Relaxed surfaces of K2BaF4 (I41/amd)

Miller indices refer to the conventional cell with roughly a = 8.3 Å, c = 8.2 Å. A slab's termination, or an adsorbate's site, needn't be the most stable one. Unless it was free, the lattice is the bulk crystal's, which may come from another functional.

A (001) slab (6 Ba, 24 F and 12 K atoms), relaxed in r2SCAN with the first 16 atoms held:
42
Lattice="8.2013 0 0 0 8.2013 0 0 0 27.8205" pbc="T T F"
F 2.594 6.151 11.907
F 5.607 6.151 11.907
Ba 0 6.151 12.317
F 0 0.544 12.727
F 0 3.557 12.727
K 2.05 2.05 13.318
K 6.151 2.05 13.318
F 4.101 0.544 13.91
F 4.101 3.557 13.91
Ba 4.101 6.151 14.32
F 1.507 6.151 14.73
F 6.695 6.151 14.73
K 0 0 15.322
K 0 4.101 15.322
F 1.507 2.05 15.914
F 6.695 2.05 15.914
F 1.3 2.05 8.115
Ba 3.699 2.05 8.49
F 4.061 4.511 8.804
F 4.061 7.79 8.804
K 1.979 6.151 9.175
K 6.121 6.151 9.19
F 8.135 4.662 9.977
F 8.135 7.64 9.977
Ba 0 2.05 10.328
F 5.566 2.05 10.487
F 2.601 2.05 10.798
K 4.141 4.139 11.35
K 4.141 8.163 11.35
Ba 4.101 2.05 16.329
F 4.132 4.6 16.856
F 4.132 7.702 16.856
K 6.184 6.151 17.422
K 2.022 6.151 17.636
F 8.147 4.537 17.837
F 8.147 7.765 17.837
Ba 0.016 2.05 18.155
F 2.556 2.05 18.742
F 5.714 2.05 18.811
K 4.113 0.207 19.472
K 4.113 3.894 19.472
F 3.438 6.151 19.831

A (100) slab (6 Ba, 24 F and 12 K atoms), relaxed in r2SCAN:
42
Lattice="8.0136 0 0 0 8.2013 0 0 0 28.1019" pbc="T T F"
K 5.638 6.151 7.95
F 5.19 2.05 8.428
F 3.193 6.151 8.478
K 3.915 0.204 9.72
K 3.915 3.897 9.72
F 6.596 4.679 9.758
F 6.596 7.623 9.758
Ba 7.146 2.05 10.015
F 1.36 0.505 10.108
F 1.36 3.595 10.108
Ba 1.06 6.151 10.063
F 4.625 2.05 11.438
F 3.413 6.151 11.417
K 5.961 6.151 11.901
K 2.05 2.05 12.048
F 7.418 2.05 12.577
F 0.577 6.151 12.551
F 2.623 0.525 14.051
Ba 5.03 2.05 14.051
F 2.623 3.576 14.051
K 0.012 4.117 14.051
F 5.445 4.662 14.051
Ba 3.072 6.151 14.051
F 5.445 7.64 14.051
K 0.012 8.185 14.051
F 7.418 2.05 15.525
F 0.577 6.151 15.551
K 2.05 2.05 16.053
K 5.961 6.151 16.201
F 4.625 2.05 16.664
F 3.413 6.151 16.685
F 1.36 0.505 17.994
F 1.36 3.595 17.994
Ba 1.06 6.151 18.039
Ba 7.146 2.05 18.087
F 6.596 4.679 18.344
F 6.596 7.623 18.344
K 3.915 0.204 18.382
K 3.915 3.897 18.382
F 3.193 6.151 19.624
F 5.19 2.05 19.674
K 5.638 6.151 20.152

A (001) slab (6 Ba, 24 F and 12 K atoms), relaxed in r2SCAN with the first 18 atoms held:
42
Lattice="8.2013 0 0 0 8.2013 0 0 0 27.2286" pbc="T T F"
F 2.594 2.05 11.315
F 5.607 2.05 11.315
K 4.101 0 11.907
K 4.101 4.101 11.907
F 2.594 6.151 12.499
F 5.607 6.151 12.499
Ba 0 6.151 12.909
F 0 0.544 13.318
F 0 3.557 13.318
K 2.05 2.05 13.91
K 6.151 2.05 13.91
F 4.101 0.544 14.502
F 4.101 3.557 14.502
Ba 4.101 6.151 14.912
F 1.507 6.151 15.322
F 6.695 6.151 15.322
K 0 0 15.914
K 0 4.101 15.914
K 0 0.304 7.75
K 0 3.797 7.75
F 1.719 2.05 7.957
F 6.483 2.05 7.957
Ba 4.101 2.05 9.07
F 4.101 4.56 9.295
F 4.101 7.742 9.295
K 2.174 6.151 9.975
K 6.027 6.151 9.975
F 0 4.556 10.091
F 0 7.746 10.091
Ba 0 2.05 11.242
F 1.506 2.05 16.31
F 6.695 2.05 16.31
F 4.101 4.722 17.128
F 4.101 7.58 17.128
Ba 4.101 2.05 17.302
K 2.086 6.151 18.196
K 6.115 6.151 18.196
F 0 4.559 18.328
F 0 7.743 18.328
Ba 0 2.05 18.785
F 2.431 2.05 19.214
F 5.771 2.05 19.214

A (112) slab (16 Ba, 64 F and 32 K atoms), relaxed in r2SCAN:
112
Lattice="11.5984 0 0 0 14.0975 0 0 0 28.986" pbc="T T F"
K 3.856 1.054 7.83
K 7.689 4.45 7.767
F 5.853 2.676 8.117
F 5.616 13.442 8.177
F 5.79 5.998 8.269
F 6.104 9.805 8.374
F 2.248 2.803 8.938
F 9.212 6.269 8.899
F 2.019 10.421 9.144
F 9.727 13.868 9.179
K 11.237 1.971 9.444
K 11.323 9.349 9.42
Ba 4.504 11.429 9.441
K 0.509 12.679 9.416
Ba 7.274 0.794 9.498
F 8.845 2.894 9.464
K 0.085 5.662 9.476
Ba 4.346 4.358 9.639
Ba 7.11 7.873 9.593
F 2.845 13.536 9.562
F 2.468 5.999 10.335
F 9.021 9.511 10.396
F 5.354 1.981 10.879
F 6.326 12.565 10.924
F 6.209 5.449 11.038
K 2.733 8.575 11.011
F 5.274 8.948 11.05
K 8.876 12.051 10.99
K 2.771 1.466 11.173
K 8.764 4.95 11.154
F 0.205 7.6 11.24
F 0.386 0.465 11.449
F 11.236 3.928 11.355
F 11.322 11.152 11.353
F 8.291 0.449 12.079
F 3.36 11.041 12.1
F 3.334 3.795 12.235
F 8.238 7.278 12.254
K 5.737 0.157 12.729
K 5.858 3.65 12.828
Ba 1.446 5.503 12.814
Ba 10.102 9.002 12.8
K 5.898 10.724 12.784
K 5.703 7.187 12.898
Ba 1.407 12.52 12.92
Ba 10.237 1.946 12.954
F 3.24 0.207 13.523
F 8.383 3.699 13.513
F 3.158 7.306 13.479
F 8.393 10.814 13.509
F 11.206 6.788 14.171
F 0.37 10.376 14.184
F 0.402 3.277 14.268
F 11.228 13.901 14.272
K 2.921 9.68 14.434
K 8.69 13.18 14.425
K 2.891 2.596 14.561
K 8.72 6.096 14.552
F 5.429 1.875 14.714
F 6.202 12.499 14.718
F 6.169 5.4 14.802
F 5.406 8.988 14.815
F 9.039 1.471 15.463
F 2.594 4.962 15.477
F 8.957 8.47 15.507
F 2.584 12.077 15.473
Ba 4.438 13.83 16.032
Ba 7.207 3.256 16.066
K 11.502 8.589 16.088
K 0.099 5.052 16.202
Ba 4.302 6.774 16.186
Ba 7.246 10.273 16.172
K 0.059 12.126 16.158
K 11.536 1.521 16.257
F 2.439 8.498 16.732
F 9.133 11.981 16.752
F 2.492 1.229 16.907
F 9.159 4.735 16.886
F 6.185 1.213 17.537
F 5.523 4.624 17.633
F 5.437 11.848 17.631
F 6.004 8.176 17.746
K 8.57 0.212 17.813
K 2.965 10.826 17.832
F 11.073 6.827 17.936
F 0.41 10.327 17.948
K 3.077 3.725 17.996
K 8.532 7.201 17.975
F 0.527 3.211 18.062
F 11.153 13.795 18.107
F 3.222 6.265 18.59
F 8.267 9.777 18.651
Ba 10.145 11.418 19.347
F 8.645 2.24 19.424
Ba 1.31 7.902 19.393
Ba 1.475 0.884 19.488
Ba 10.303 4.347 19.545
K 5.884 10.114 19.51
F 3.045 12.882 19.522
K 5.437 13.805 19.542
K 6.309 3.097 19.57
K 5.524 6.427 19.566
F 3.928 1.908 19.807
F 7.818 5.355 19.842
F 8.048 12.973 20.048
F 3.413 9.506 20.087
F 0.305 5.971 20.612
F 11.589 9.778 20.717
F 11.415 2.334 20.809
F 0.053 13.1 20.869
K 9.655 0.624 21.156
K 1.889 11.325 21.219

A (101) slab (8 Ba, 32 F and 16 K atoms), relaxed in r2SCAN with the first 22 atoms held:
56
Lattice="7.0488 0 0 -2.4935 13.3413 0 0 0 27.2634" pbc="T T F"
F 1.9 0.69 11.775
F 5.93 4.91 11.775
F 4.177 7.361 11.775
F 1.159 11.581 11.775
F 5.424 1.359 12.156
F 0.653 8.029 12.156
F 2.365 4.213 13.002
F 4.643 10.883 13.002
K 0.108 0.077 13.632
K 3.632 0.077 13.632
K 4.771 3.413 13.632
K -1.139 6.748 13.632
K 2.386 6.748 13.632
K 0 10.083 13.632
F 0.128 2.612 14.261
F 2.406 9.283 14.261
F 4.118 5.466 15.108
F -0.653 12.137 15.108
F 3.612 1.915 15.488
F 0.594 6.135 15.488
F -1.159 8.586 15.488
F 2.872 12.806 15.488
K 4.29 3.438 7.985
K 2.848 7.507 8.437
F 0.266 12.652 8.429
F 4.698 5.773 8.594
K 0.712 0.499 8.953
F 5.96 2.186 9.336
F 1.095 8.97 9.484
F 4.665 8.964 9.484
F 2.608 2.533 9.651
F 1.368 5.583 9.666
K -0.735 10.847 9.979
F 3.76 12.053 10.038
Ba -0.638 7.099 10.13
Ba 4.188 0.318 10.217
K 3.528 4.977 10.805
Ba 2.962 9.741 11.417
Ba 0.602 2.983 11.455
Ba 1.793 3.896 15.737
Ba 4.131 10.521 15.733
K 1.328 8.32 16.936
K 6.72 1.098 16.97
Ba 5.253 6.545 17.147
Ba 0.608 13.007 17.109
F -0.558 3.939 17.389
F 1.823 10.806 17.379
F 3.857 8.698 17.645
F -1.779 12.134 17.747
F 1.895 2.127 17.829
F 3.186 5.055 17.908
K 4.329 2.841 18.144
F 4.96 0.394 18.758
F 0.084 6.858 18.768
K 1.077 4.639 19.163
K 3.463 11.251 19.17
